Relaxed surfaces of Mn4GeAs (P4mm)

Miller indices refer to the conventional cell with roughly a = 3.9 Å, c = 6.3 Å. A slab's termination, or an adsorbate's site, needn't be the most stable one. Unless it was free, the lattice is the bulk crystal's, which may come from another functional.

A (001) slab (2 As, 2 Ge and 8 Mn atoms, net moment 0.4 μB), relaxed in r2SCAN with the first 4 atoms held:
12
Lattice="3.8466 0 0 0 3.8466 0 0 0 24.7931" pbc="T T F"
As 0 0 10.94
Mn 1.923 1.923 11.321
Mn 0 0 13.472
Ge 1.923 1.923 13.842
Mn 0 0 7.277
Ge 1.923 1.923 7.354
Mn 1.923 0 9.191
Mn 0 1.923 9.191
Mn 1.923 0 15.542
Mn 0 1.923 15.542
As 0 0 17.379
Mn 1.923 1.923 17.461
